Relaxed surfaces of AlNbMn2 (Fm-3m)

Miller indices refer to the conventional cell with roughly a = 5.9 Å. A slab's termination, or an adsorbate's site, needn't be the most stable one. Unless it was free, the lattice is the bulk crystal's, which may come from another functional.

A (100) slab (4 Al, 8 Mn and 4 Nb atoms, net moment 11.5 μB), relaxed in PBEsol with the first 8 atoms held:
16
Lattice="4.1927 0 0 0 4.1927 0 0 0 25.1565" pbc="T T F"
Mn 2.096 0 10.355
Mn 0 2.096 10.355
Al 0 0 11.837
Nb 2.096 2.096 11.837
Mn 2.096 0 13.319
Mn 0 2.096 13.319
Nb 0 0 14.802
Al 2.096 2.096 14.802
Mn 2.096 0 7.233
Mn 0 2.096 7.233
Nb 0 0 8.853
Al 2.096 2.096 8.857
Mn 2.096 0 16.322
Mn 0 2.096 16.322
Al 0 0 17.712
Nb 2.096 2.096 17.664

A (110) slab (5 Al, 10 Mn and 5 Nb atoms, net moment 13.7 μB), relaxed in PBEsol:
20
Lattice="4.1927 0 0 0 5.9294 0 0 0 23.1655" pbc="T T F"
Al 0 0 7.317
Nb 0 2.965 7.394
Mn 2.096 1.495 7.473
Mn 2.096 4.435 7.473
Mn 0 1.504 9.442
Mn 0 4.426 9.442
Nb 2.096 0 9.5
Al 2.096 2.965 9.534
Al 0 0 11.583
Mn 2.096 1.475 11.583
Nb 0 2.965 11.583
Mn 2.096 4.454 11.583
Al 2.096 2.965 13.631
Nb 2.096 0 13.665
Mn 0 1.504 13.723
Mn 0 4.426 13.723
Mn 2.096 1.495 15.692
Mn 2.096 4.435 15.692
Al 0 0 15.849
Nb 0 2.965 15.771

A (111) slab (3 Al, 6 Mn and 3 Nb atoms, net moment 9.1 μB), relaxed in PBEsol with the first 4 atoms held:
12
Lattice="4.1927 0 0 -2.0964 3.631 0 0 0 24.1942" pbc="T T F"
Nb 2.096 1.21 10.813
Mn 0 0 11.669
Al 0 2.421 12.525
Mn 2.096 1.21 13.381
Nb 0 2.421 7.523
Mn 2.096 1.21 8.34
Al 0 0 9.057
Mn 0 2.421 9.864
Nb 0 0 14.236
Mn 0 2.421 15.179
Al 2.096 1.21 15.927
Mn 0 0 16.753

A (331) slab (16 Al, 32 Mn and 16 Nb atoms, net moment 44.8 μB), relaxed in PBEsol:
64
Lattice="4.1927 0 0 0 18.2757 0 0 0 25.6624" pbc="T T F"
Nb 0 3.083 7.621
Mn 2.096 1.436 7.793
Mn 0 10.544 7.795
Al 0 18.272 8.04
Al 2.096 9.036 8.069
Mn 0 7.63 8.479
Mn 2.096 16.851 8.502
Nb 2.096 6.164 8.737
Nb 0 15.404 8.747
Mn 0 4.815 9.203
Mn 2.096 13.959 9.166
Al 0 12.517 9.421
Al 2.096 3.391 9.464
Mn 0 1.999 9.695
Mn 2.096 11.094 9.665
Nb 2.096 0.496 10.121
Nb 0 9.608 10.115
Mn 2.096 8.114 10.425
Mn 0 17.272 10.41
Al 0 6.731 10.847
Al 2.096 15.871 10.829
Mn 2.096 5.305 11.113
Mn 0 14.433 11.082
Nb 0 3.841 11.528
Nb 2.096 12.973 11.482
Mn 2.096 2.409 11.811
Mn 0 11.54 11.82
Al 0 0.958 12.126
Al 2.096 10.093 12.132
Mn 0 8.666 12.486
Mn 2.096 17.794 12.465
Nb 2.096 7.218 12.843
Nb 0 16.348 12.819
Mn 0 5.772 13.197
Mn 2.096 14.9 13.177
Al 2.096 4.332 13.536
Al 0 13.473 13.53
Mn 2.096 12.026 13.843
Mn 0 2.881 13.851
Nb 2.096 1.449 14.135
Nb 0 10.593 14.181
Mn 0 18.261 14.55
Mn 2.096 9.133 14.581
Al 0 7.695 14.834
Al 2.096 16.835 14.815
Mn 0 15.452 15.237
Mn 2.096 6.294 15.252
Nb 0 4.795 15.542
Nb 2.096 13.958 15.548
Mn 2.096 3.291 15.967
Mn 0 12.472 15.998
Al 0 1.899 16.198
Al 2.096 11.049 16.241
Mn 2.096 0.476 16.459
Mn 0 9.607 16.497
Nb 2.096 8.162 16.915
Nb 0 17.402 16.925
Mn 0 6.715 17.16
Mn 2.096 15.936 17.183
Al 2.096 5.294 17.623
Al 0 14.53 17.594
Mn 0 3.854 17.869
Mn 2.096 13.022 17.867
Nb 2.096 2.207 18.041

A (210) slab (16 Al, 32 Mn and 16 Nb atoms, net moment 46 μB), relaxed in PBEsol:
64
Lattice="5.9294 0 0 0 13.2586 0 0 0 25.3869" pbc="T T F"
Mn 1.48 2.27 7.349
Mn 4.449 2.27 7.349
Al 0 0.108 8.003
Nb 2.965 0.138 8.117
Al 2.965 6.596 8.112
Nb 0 6.695 8.19
Mn 1.461 4.685 8.714
Mn 4.468 4.685 8.714
Mn 1.491 11.359 8.751
Mn 4.438 11.359 8.751
Al 0 9.33 9.341
Nb 0 2.672 9.424
Al 2.965 2.709 9.432
Nb 2.965 9.291 9.358
Mn 1.515 0.673 10.018
Mn 4.414 0.673 10.018
Mn 1.461 7.306 9.989
Mn 4.468 7.306 9.989
Al 0 5.319 10.729
Nb 2.965 5.318 10.726
Al 2.965 11.938 10.744
Nb 0 11.951 10.712
Mn 1.495 9.929 11.316
Mn 4.435 9.929 11.316
Mn 1.479 3.318 11.383
Mn 4.451 3.318 11.383
Al 0 1.318 12.026
Nb 2.965 1.326 12.035
Nb 0 7.976 12.03
Al 2.965 7.968 12.032
Mn 1.486 5.98 12.685
Mn 4.443 5.98 12.685
Mn 1.479 12.582 12.702
Mn 4.451 12.582 12.702
Nb 0 3.977 13.352
Al 2.965 3.986 13.361
Al 0 10.594 13.355
Nb 2.965 10.586 13.357
Mn 1.486 1.986 14.004
Mn 4.443 1.986 14.004
Mn 1.47 8.633 14.071
Mn 4.459 8.633 14.071
Al 0 6.624 14.642
Nb 2.965 6.611 14.675
Nb 0 13.244 14.661
Al 2.965 13.243 14.658
Mn 1.449 4.63 15.368
Mn 4.48 4.63 15.368
Mn 1.503 11.256 15.397
Mn 4.426 11.256 15.397
Al 0 2.594 15.955
Nb 2.965 2.632 15.963
Al 2.965 9.232 16.046
Nb 0 9.271 16.028
Mn 1.473 7.203 16.636
Mn 4.456 7.203 16.636
Mn 1.504 0.619 16.673
Mn 4.426 0.619 16.673
Nb 2.965 11.867 17.197
Nb 0 5.165 17.27
Al 0 11.966 17.275
Al 2.965 5.195 17.384
Mn 1.484 3.033 18.038
Mn 4.445 3.033 18.038
